Relaxed surfaces of GeSiC2 (Pmc21)

Miller indices refer to the conventional cell with roughly a = 3.2 Å, b = 5.5 Å, c = 5.2 Å. A slab's termination, or an adsorbate's site, needn't be the most stable one. Unless it was free, the lattice is the bulk crystal's, which may come from another functional.

A (010) slab (12 C, 6 Ge and 6 Si atoms), relaxed in r2SCAN:
24
Lattice="3.1469 0 0 0 5.1785 0 0 0 28.3951" pbc="T T F"
C 0 3.27 7.091
Ge 0 5.084 7.147
Si 1.573 2.641 7.793
C 1.573 0.748 7.863
C 1.573 3.268 9.613
Si 1.573 5.155 9.656
C 0 0.595 10.505
Ge 0 2.586 10.546
C 0 3.178 12.44
Ge 0 5.163 12.398
C 1.573 0.684 13.336
Si 1.573 2.58 13.306
C 1.573 3.273 15.059
Si 1.573 5.17 15.089
C 0 0.589 15.955
Ge 0 2.574 15.997
Ge 0 5.176 17.849
C 0 3.184 17.89
Si 1.573 2.565 18.739
C 1.573 0.679 18.782
C 1.573 3.337 20.532
Si 1.573 0.052 20.602
Ge 0 2.495 21.248
C 0 0.68 21.304

A (110) slab (16 C, 8 Ge and 8 Si atoms), relaxed in r2SCAN:
32
Lattice="5.1785 0 0 0 6.2916 0 0 0 23.0346" pbc="T T F"
C 0.756 0.05 7.07
C 0.674 3.1 7.116
Ge 2.482 3.136 7.145
Si 2.473 0.006 7.258
Si 0.042 1.546 7.81
C 3.333 1.531 7.796
Ge 0.035 4.746 7.817
C 3.243 4.754 7.891
C 0.583 1.523 9.683
Ge 2.56 1.563 9.708
Si 2.569 4.725 9.731
C 0.685 4.767 9.734
C 3.185 3.188 10.628
Ge 5.173 3.159 10.605
C 3.279 6.245 10.57
Si 5.176 6.276 10.594
Si 2.587 3.159 12.441
C 0.595 6.247 12.406
Ge 2.584 6.277 12.429
C 0.69 3.19 12.465
Ge 5.149 1.581 13.326
C 3.275 4.668 13.301
Si 5.158 4.71 13.303
C 3.173 1.62 13.351
C 0.654 4.681 15.143
C 0.744 1.613 15.239
Si 2.631 1.597 15.225
Ge 2.625 4.689 15.218
Si 5.062 3.137 15.777
C 3.263 0.043 15.918
Ge 5.071 0.007 15.89
C 3.345 3.094 15.964

A (120) slab (20 C, 10 Ge and 10 Si atoms), relaxed in r2SCAN:
40
Lattice="5.1785 0 0 0 8.3242 0 0 0 23.4889" pbc="T T F"
C 0.773 0.615 6.986
Si 2.498 0.451 7.186
C 3.275 7.179 7.382
Ge 5.101 7.333 7.444
C 0.665 3.486 8.072
Ge 2.479 3.509 8.131
Si 0.032 1.789 8.204
C 3.322 1.779 8.171
C 0.714 6.55 9.034
Si 2.605 6.527 8.984
Ge 0.008 4.757 9.329
C 3.214 4.791 9.377
C 0.579 1.142 9.97
Ge 2.564 1.165 10.013
C 3.274 7.682 10.338
Si 5.17 7.72 10.369
C 0.688 4.202 11.11
Si 2.576 4.172 11.076
C 3.183 2.414 11.423
Ge 5.175 2.384 11.392
C 0.594 7.097 12.065
Ge 2.586 7.126 12.097
C 3.278 5.309 12.379
Si 5.165 5.339 12.413
Si 2.581 1.791 13.12
C 0.685 1.829 13.151
C 3.168 0.045 13.518
Ge 5.153 0.021 13.476
C 0.625 4.719 14.112
Ge 2.597 4.753 14.16
Si 0.016 2.984 14.505
C 3.303 2.961 14.455
C 0.733 7.732 15.318
Si 2.622 7.721 15.285
C 3.255 6.025 15.416
Ge 5.068 6.002 15.358
Ge 2.512 2.177 16.045
C 0.686 2.332 16.107
Si 5.088 0.736 16.303
C 3.362 0.572 16.503

A (100) slab (16 C, 8 Ge and 8 Si atoms), relaxed in r2SCAN with the first 16 atoms held:
32
Lattice="5.1785 0 0 0 5.4481 0 0 0 24.914" pbc="T T F"
Si 0.001 0.893 10.097
C 3.284 0.855 10.097
C 0.695 4.593 10.097
Si 2.59 4.555 10.097
C 0.6 1.765 11.67
Ge 2.588 1.799 11.67
Ge 5.177 3.649 11.67
C 3.189 3.684 11.67
Si 0.001 0.893 13.244
C 3.284 0.855 13.244
C 0.695 4.593 13.244
Si 2.59 4.555 13.244
C 0.6 1.765 14.817
Ge 2.588 1.799 14.817
Ge 5.177 3.649 14.817
C 3.189 3.684 14.817
C 3.37 0.834 6.969
C 0.78 4.614 6.969
Si 5.1 0.711 7.174
Si 2.51 4.737 7.174
C 0.629 1.783 8.514
Ge 2.606 1.807 8.472
Ge 0.017 3.641 8.472
C 3.218 3.665 8.514
C 3.316 0.83 16.42
Si 0.022 0.897 16.427
C 0.727 4.619 16.42
Si 2.611 4.551 16.427
Ge 2.512 1.93 17.801
Ge 5.101 3.518 17.801
C 0.69 1.806 17.888
C 3.28 3.642 17.888
